Relaxed crystal structures

CrPd4 (I4/m), relaxed in r2SCAN:
{"group": "I4/m", "cell": {"a": 6.173, "c": 3.873}, "sites": [["Cr", "2a", 0, 0, 0], ["Pd", "8h", 0.2023, 0.4004, 0]]}

Pd4S (P-421c), relaxed in r2SCAN:
{"group": "P-42_1c", "cell": {"a": 5.15, "c": 5.617}, "sites": [["Pd", "8e", 0.1488, 0.2676, 0.3421], ["S", "2a", 0, 0, 0]]}

Pd4Cu (I4/m), relaxed in r2SCAN:
{"group": "I4/m", "cell": {"a": 6.099, "c": 3.851}, "sites": [["Cu", "2a", 0, 0, 0], ["Pd", "8h", 0.2022, 0.3968, 0]]}

Pd4Au (Immm), relaxed in r2SCAN:
{"group": "Immm", "cell": {"a": 2.804, "b": 3.929, "c": 14.032}, "sites": [["Pd", "4i", 0, 0, 0.2016], ["Pd", "4i", 0, 0, 0.3973], ["Au", "2a", 0, 0, 0]]}

Pd4Au (I4/m), relaxed in r2SCAN:
{"group": "I4/m", "cell": {"a": 6.263, "c": 3.939}, "sites": [["Au", "2a", 0, 0, 0], ["Pd", "8h", 0.1979, 0.3996, 0]]}

Pd4Si (I4/m), relaxed in r2SCAN:
{"group": "I4/m", "cell": {"a": 5.763, "c": 4.4}, "sites": [["Si", "2a", 0, 0, 0], ["Pd", "8h", 0.1882, 0.3679, 0]]}

Pd4Sn (I4/m), relaxed in r2SCAN:
{"group": "I4/m", "cell": {"a": 6.233, "c": 4.056}, "sites": [["Sn", "2a", 0, 0, 0], ["Pd", "8h", 0.199, 0.4002, 0]]}
